Relaxed structures from a DFT study of these cases:
- a Ge dangling bond (backed by two Ge and one O) with added F near the interface of GeO2 on Ge(001)
- a Ge dangling bond (backed by two Ge and one O) near the interface of GeO2 on Ge(001)

They can include metastable forms and reference structures, such as a clean host or a free molecule. Learned potentials proposed many of the starting structures, and made any amorphous part.

A periodic cell (FGe124H6O63, charge -1), relaxed in HSE06:
194
Lattice="11.3532 0 0 0 11.3532 0 0.4811 -0.3806 28.5721" pbc="T T T"
O 5.004 4.843 0.133
H 4.314 9.3 0.066
O 5.803 0.549 0.577
O 3.159 2.83 0.842
O 8.577 8.239 0.808
H 11.154 5.425 1.018
Ge 7.205 1.355 1.329
Ge 2.025 7.431 1.306
Ge 9.761 9.475 1.333
Ge 1.969 1.656 1.457
Ge 4.276 4.029 1.526
Ge 10.186 4.363 1.541
Ge 3.852 9.172 1.502
Ge 7.452 7.116 1.663
Ge 0.186 8.394 2.674
Ge 3.043 11.18 2.72
Ge 8.6 11.186 2.669
Ge 0.177 2.748 2.765
Ge 5.907 2.781 2.837
Ge 2.94 5.631 2.761
Ge 5.729 8.353 2.86
Ge 8.737 5.595 3.029
Ge 10.072 1.261 4.097
Ge 4.485 1.249 4.168
Ge 1.543 4.197 4.202
Ge 1.517 9.88 4.157
Ge 7.18 9.852 4.181
Ge 7.259 4.162 4.318
Ge 4.391 6.91 4.282
Ge 10.208 7.041 4.277
Ge 3.021 2.725 5.53
Ge 8.705 2.679 5.603
Ge 2.948 8.42 5.582
Ge 8.669 8.452 5.582
Ge 0.11 11.255 5.603
Ge 5.807 5.538 5.707
Ge 0.201 5.59 5.693
Ge 5.859 11.255 5.666
Ge 1.571 1.335 6.977
Ge 10.1 4.135 7.024
Ge 7.263 7.017 7.02
Ge 4.397 9.818 7.009
Ge 7.28 1.315 7.069
Ge 4.39 4.096 7.057
Ge 1.613 7 7.087
Ge 10.061 9.843 7.054
Ge 2.974 -0.109 8.398
Ge 0.165 2.729 8.442
Ge 8.679 5.578 8.414
Ge 5.836 8.427 8.443
Ge 11.494 8.407 8.445
Ge 8.673 -0.101 8.494
Ge 5.834 2.717 8.479
Ge 3.017 5.55 8.499
Ge 4.39 1.267 9.848
Ge 7.283 4.173 9.839
Ge 1.573 9.835 9.834
Ge 10.125 1.308 9.886
Ge 1.548 4.139 9.892
F 4.409 4.135 9.921
Ge 4.444 7.01 9.88
Ge 10.068 6.988 9.864
Ge 7.246 9.826 9.897
Ge 8.716 2.79 11.242
Ge 0.199 -0.122 11.287
Ge 5.771 -0.135 11.283
Ge 3.049 2.748 11.276
Ge 5.819 5.523 11.272
Ge 11.475 5.563 11.278
Ge 8.656 8.39 11.309
Ge 3.018 8.453 11.254
Ge 7.193 1.4 12.561
Ge 1.593 7.001 12.623
Ge 1.646 1.27 12.699
Ge 7.217 6.954 12.706
Ge 10.127 9.811 12.677
Ge 4.423 4.154 12.775
Ge 10.1 4.157 12.753
Ge 4.378 9.831 12.781
Ge 8.62 -0.027 13.875
Ge 11.574 2.674 14.073
Ge 2.961 5.606 14.099
Ge 8.669 5.609 14.149
Ge 5.787 8.361 14.143
Ge 11.586 8.38 14.11
Ge 5.853 2.716 14.156
Ge 2.98 -0.115 14.269
Ge 7.311 9.866 15.302
Ge 10.058 1.253 15.363
Ge 1.617 4.113 15.489
Ge 10.182 6.96 15.543
Ge 4.517 1.256 15.649
Ge 7.265 4.166 15.561
Ge 4.273 7.027 15.621
Ge 1.554 9.766 15.714
Ge 9.172 8.944 16.545
Ge 10.889 10.765 16.703
Ge 8.951 2.889 16.783
Ge 6.027 -0.226 16.898
Ge 3.334 3.032 16.902
Ge 11.346 5.263 16.88
Ge 5.637 5.451 16.869
O 10.099 4.096 17.329
Ge 2.949 8.4 17.274
O 4.492 4.244 17.504
H 6.907 0.621 17.816
H 0.592 5.654 18.212
O 6.396 6.399 18.176
O 8.427 8.808 18.161
O 10.825 0.136 18.34
O 8.466 2.159 18.331
O 2.539 2.463 18.383
Ge 4.703 9.719 18.376
O 2.104 7.432 18.582
O 3.973 11.065 19.267
O 10.686 7.489 19.353
O 6.745 3.889 19.57
O 5.514 8.719 19.606
Ge 6.367 7.206 19.722
Ge 9.204 8.391 19.656
O 1.109 9.719 19.696
Ge 8.25 3.012 19.822
Ge 0.968 7.987 19.797
Ge 11.086 10.777 19.895
Ge 2.62 2.954 20.047
O 9.63 3.994 20.201
O 3.853 4.156 20.29
O 7.962 7.463 20.43
O 1.125 3.733 20.457
O 9.72 9.842 20.491
Ge 5.51 4.406 20.709
Ge 3.986 0.223 20.915
O 5.649 6.129 20.915
O 11.528 0.694 20.966
O 2.895 1.565 21.059
O 8.035 1.91 21.156
Ge 10.97 3.875 21.304
O 5.603 0.701 21.357
O 1.245 7.563 21.468
O 3.522 10.236 21.916
Ge 6.576 1.923 22.114
O 10.926 5.391 22.114
O 5.885 3.528 22.172
Ge 11.275 1.074 22.644
O 10.706 2.714 22.568
O 5.686 8.403 22.59
Ge 0.437 6.72 22.777
Ge 4.439 9.498 23.192
O 10.122 -0.044 23.26
O 3.406 2.885 23.64
O 10.452 7.534 23.607
O 1.324 1 23.678
O 6.977 1.545 23.749
O 7.708 6.416 23.704
Ge 6.121 7.168 23.774
O 1.722 6.271 23.874
H 3.923 3.589 24.042
O 4.677 6.144 23.973
O 3.253 8.626 24.125
O 5.061 10.816 24.151
Ge 2.11 2.252 24.605
Ge 9.241 6.714 24.6
Ge 3.194 6.939 24.559
O 7.945 10.388 24.61
Ge 6.579 0.117 24.654
Ge 9.55 -0.279 24.897
O 0.976 3.534 24.907
O 10.039 5.246 25.117
O 6.047 8.22 25.175
O 10.459 9.784 25.61
H 9.537 0.993 25.72
O 2.808 1.534 26.03
Ge 11.229 4.31 25.995
O 8.732 7.622 26.015
O 6.431 0.668 26.302
O 3.08 6.692 26.283
Ge 7.098 8.002 26.533
O 1.682 10.238 26.467
O 10.37 3.018 26.808
O 0.497 7.756 26.926
Ge 11.54 9.462 26.912
Ge 2.663 0.169 27.088
O 0.845 5.125 27.206
O 6.411 6.596 27.282
Ge 1.745 6.628 27.443
O 4.202 10.778 27.445
O 6.899 9.447 27.487
Ge 5.938 10.929 27.559
O 8.106 4.332 27.684
Ge 9.353 3.22 28.234
O 10.841 9.914 28.448
O 1.797 0.659 28.516
Ge 6.948 5.409 28.453
O 8.616 1.65 28.551

A periodic cell (FGe124H6O63, net moment 1 μB), relaxed in HSE06:
194
Lattice="11.3532 0 0 0 11.3532 0 0.4811 -0.3806 28.5721" pbc="T T T"
H 4.327 9.316 0.049
O 5.018 4.877 0.127
O 5.8 0.575 0.576
O 3.164 2.877 0.815
O 8.592 8.281 0.79
H 11.148 5.46 1
Ge 7.2 1.403 1.302
Ge 2.024 7.464 1.281
Ge 9.773 9.518 1.312
Ge 1.979 1.699 1.427
Ge 4.277 4.07 1.51
Ge 10.178 4.397 1.516
Ge 3.853 9.199 1.481
Ge 7.467 7.162 1.645
Ge 8.609 11.245 2.625
Ge 0.171 2.778 2.727
Ge 2.933 5.67 2.738
Ge 0.196 8.432 2.651
Ge 3.044 11.216 2.689
Ge 5.905 2.82 2.821
Ge 5.737 8.392 2.837
Ge 8.742 5.634 3.012
Ge 4.483 1.285 4.149
Ge 10.078 1.295 4.076
Ge 1.522 9.92 4.134
Ge 7.18 9.928 4.128
Ge 1.524 4.231 4.168
Ge 7.257 4.205 4.296
Ge 4.392 6.947 4.252
Ge 10.221 7.079 4.256
Ge 2.977 2.74 5.486
Ge 8.682 8.54 5.496
Ge 0.106 -0.073 5.582
Ge 8.704 2.719 5.574
Ge 2.952 8.452 5.556
Ge 5.852 -0.066 5.653
Ge 0.19 5.604 5.684
Ge 5.798 5.577 5.679
Ge 7.241 7.147 6.897
Ge 7.306 1.339 7.05
Ge 1.547 1.366 6.967
Ge 4.336 4.129 6.996
Ge 10.075 4.158 7.029
Ge 4.387 9.854 7.001
Ge 10.062 9.87 7.035
Ge 1.608 7.03 7.057
Ge 8.643 5.733 8.269
Ge 2.955 -0.08 8.383
Ge 5.746 2.691 8.374
Ge 5.821 8.446 8.419
Ge 11.482 8.403 8.435
Ge 8.668 -0.1 8.503
Ge 0.156 2.749 8.46
Ge 2.985 5.567 8.461
Ge 6.925 4.503 9.492
Ge 1.627 9.78 9.815
Ge 10.254 1.172 9.899
Ge 4.372 1.292 9.854
Ge 1.586 4.137 9.897
Ge 4.439 6.988 9.857
Ge 10.058 6.972 9.86
Ge 7.243 9.818 9.894
F 8.408 3.575 10.261
Ge 2.995 2.692 11.308
Ge 11.479 5.53 11.273
Ge 5.796 5.576 11.344
Ge 3.022 8.401 11.268
Ge 8.66 8.38 11.293
Ge 0.284 11.117 11.317
Ge 5.751 11.194 11.262
Ge 9.049 2.402 11.618
Ge 7.136 1.327 12.622
Ge 1.572 6.977 12.641
Ge 7.272 6.95 12.736
Ge 10.136 9.763 12.703
Ge 1.662 1.211 12.754
Ge 4.398 4.115 12.752
Ge 4.389 9.793 12.785
Ge 10.226 4.135 12.876
Ge 8.622 -0.091 13.912
Ge 2.952 5.574 14.097
Ge 0.299 2.625 14.182
Ge 5.83 2.702 14.177
Ge 8.682 5.551 14.181
Ge 5.784 8.313 14.156
Ge 11.585 8.341 14.152
Ge 3.003 -0.177 14.307
Ge 7.31 9.8 15.337
Ge 10.066 1.199 15.392
Ge 1.672 4.097 15.56
Ge 7.264 4.129 15.586
Ge 10.188 6.913 15.579
Ge 4.266 6.984 15.638
Ge 4.527 1.219 15.679
Ge 1.559 9.723 15.762
Ge 9.172 8.892 16.585
Ge 10.886 10.714 16.74
Ge 8.944 2.832 16.799
Ge 11.349 5.218 16.92
Ge 5.646 5.424 16.897
Ge 6.033 11.08 16.921
Ge 3.37 2.999 16.953
O 10.11 4.03 17.315
Ge 2.936 8.338 17.309
O 4.544 4.194 17.552
H 6.934 0.565 17.826
O 6.397 6.405 18.175
O 8.428 8.769 18.196
O 8.449 2.132 18.348
H 0.562 5.611 18.264
O 10.793 0.103 18.361
O 2.556 2.425 18.41
Ge 4.689 9.684 18.395
O 2.101 7.382 18.624
O 3.965 11.044 19.264
O 10.686 7.455 19.38
O 6.751 3.891 19.578
O 5.522 8.705 19.619
Ge 6.366 7.188 19.739
Ge 9.206 8.355 19.695
O 1.096 9.692 19.678
Ge 8.249 3.005 19.835
Ge 0.965 7.962 19.83
Ge 11.078 10.75 19.92
Ge 2.616 2.932 20.074
O 9.636 3.987 20.191
O 3.849 4.135 20.302
O 1.117 3.715 20.446
O 7.958 7.428 20.457
O 9.721 9.809 20.524
Ge 5.506 4.389 20.718
Ge 3.985 0.205 20.915
O 5.629 6.114 20.915
O 11.528 0.673 20.976
O 2.885 1.538 21.076
O 8.039 1.902 21.164
O 5.604 0.699 21.333
Ge 10.969 3.874 21.305
O 1.246 7.578 21.505
O 3.526 10.213 21.907
Ge 6.576 1.908 22.114
O 10.934 5.396 22.103
O 5.888 3.514 22.178
O 10.702 2.712 22.565
O 5.683 8.389 22.586
Ge 11.266 1.071 22.651
Ge 0.432 6.718 22.8
Ge 4.439 9.486 23.191
O 10.101 -0.036 23.261
O 3.393 2.895 23.608
O 10.441 7.538 23.608
O 1.313 0.999 23.686
O 6.98 1.532 23.746
O 7.703 6.411 23.713
Ge 6.118 7.163 23.779
O 1.712 6.267 23.901
H 3.925 3.585 24.015
O 4.675 6.139 23.981
O 3.25 8.62 24.124
O 5.055 10.815 24.138
Ge 2.111 2.26 24.591
Ge 9.233 6.721 24.606
Ge 3.194 6.936 24.564
O 7.937 10.383 24.627
Ge 6.571 0.112 24.654
Ge 9.54 -0.275 24.901
O 0.98 3.543 24.897
O 10.045 5.258 25.112
O 6.042 8.234 25.168
O 10.462 9.788 25.599
H 9.529 0.993 25.729
O 2.828 1.549 26.01
Ge 11.238 4.324 25.983
O 8.726 7.631 26.02
O 6.413 0.687 26.293
O 3.09 6.706 26.291
Ge 7.095 8.033 26.525
O 1.69 10.256 26.454
O 10.375 3.034 26.798
O 0.498 7.774 26.929
Ge 11.548 9.481 26.897
Ge 2.666 0.191 27.072
O 0.85 5.136 27.2
O 6.394 6.642 27.292
Ge 1.744 6.642 27.431
O 6.9 9.477 27.483
O 4.196 10.797 27.46
Ge 5.933 10.953 27.556
O 8.117 4.39 27.658
Ge 9.346 3.259 28.205
Ge 6.955 5.45 28.44
O 10.86 9.951 28.434
O 1.799 0.698 28.496
O 8.588 1.699 28.515
